Relaxed surfaces of HfTiSc2Ir4 (Immm)

Miller indices refer to the conventional cell with roughly a = 6.9 Å, b = 6.2 Å, c = 6.1 Å. A slab's termination, or an adsorbate's site, needn't be the most stable one. Unless it was free, the lattice is the bulk crystal's, which may come from another functional.

A (110) slab (2 Hf, 8 Ir, 4 Sc and 2 Ti atoms), relaxed in RPBE with the first 8 atoms held:
16
Lattice="5.6209 0 0 -2.1746 5.1832 0 0 0 21.9808" pbc="T T F"
Ir 0.653 1.434 9.827
Sc 3.464 1.434 9.827
Sc -0.434 4.026 9.827
Ir 2.376 4.026 9.827
Ir 2.394 0.277 12.154
Ti 5.204 0.277 12.154
Hf 1.307 2.869 12.154
Ir 4.117 2.869 12.154
Hf 5.418 0.135 7.462
Ti 1.511 2.733 7.612
Ir 2.607 0.139 7.667
Ir 4.327 2.725 7.667
Ir 0.387 1.524 14.228
Ir 2.19 4.237 14.228
Sc 3.214 1.6 14.531
Sc -0.623 4.152 14.526

A (110) slab (2 Hf, 8 Ir, 4 Sc and 2 Ti atoms), relaxed in RPBE with the first 8 atoms held:
16
Lattice="5.6209 0 0 -2.1746 5.1832 0 0 0 21.9808" pbc="T T F"
Hf 5.418 0.135 6.212
Ir 2.607 0.139 6.417
Ti 1.511 2.733 6.362
Ir 4.327 2.725 6.417
Ir 0.653 1.434 8.577
Sc 3.464 1.434 8.577
Sc -0.434 4.026 8.577
Ir 2.376 4.026 8.577
Ir 2.601 0.139 10.943
Hf 1.513 2.731 10.928
Ir 4.324 2.731 10.943
Ti 5.41 0.14 10.988
Ir 0.618 1.387 13.024
Ir 2.406 4.077 13.024
Sc 3.437 1.452 13.318
Sc -0.412 4.011 13.318

A (110) slab (2 Hf, 8 Ir, 4 Sc and 2 Ti atoms), relaxed in RPBE with the first 8 atoms held:
16
Lattice="5.6209 0 0 -2.1746 5.1832 0 0 0 21.9808" pbc="T T F"
Sc 3.214 1.6 6.2
Sc -0.623 4.152 6.205
Ir 0.387 1.524 6.503
Ir 2.19 4.237 6.503
Ir 2.394 0.277 8.577
Ti 5.204 0.277 8.577
Hf 1.307 2.869 8.577
Ir 4.117 2.869 8.577
Sc 3.278 1.558 10.922
Sc -0.649 4.169 10.921
Ir 0.456 1.566 10.985
Ir 2.179 4.157 10.985
Ir 2.406 0.27 13.096
Ir 4.128 2.86 13.096
Ti 1.312 2.865 13.159
Hf 5.218 0.268 13.32

A (110) slab with CO added as an adsorbate (1 C, 2 Hf, 8 Ir, 1 O, 4 Sc and 2 Ti atoms), relaxed in RPBE with the first 8 atoms held:
18
Lattice="5.6209 0 0 -2.1746 5.1832 0 0 0 21.9808" pbc="T T F"
Hf 5.418 0.135 6.212
Ir 2.607 0.139 6.417
Ti 1.511 2.733 6.362
Ir 4.327 2.725 6.417
Ir 0.653 1.434 8.577
Sc 3.464 1.434 8.577
Sc -0.434 4.026 8.577
Ir 2.376 4.026 8.577
Ti 5.428 0.161 10.927
Hf 1.5 2.707 10.898
Ir 2.676 0.104 11.01
Ir 4.265 2.785 11.011
Ir 0.611 1.369 13.007
Ir 2.385 4.036 13.213
Sc 3.445 1.427 13.33
Sc -0.432 4.004 13.33
C 2.302 3.911 15.083
O 2.261 3.849 16.257
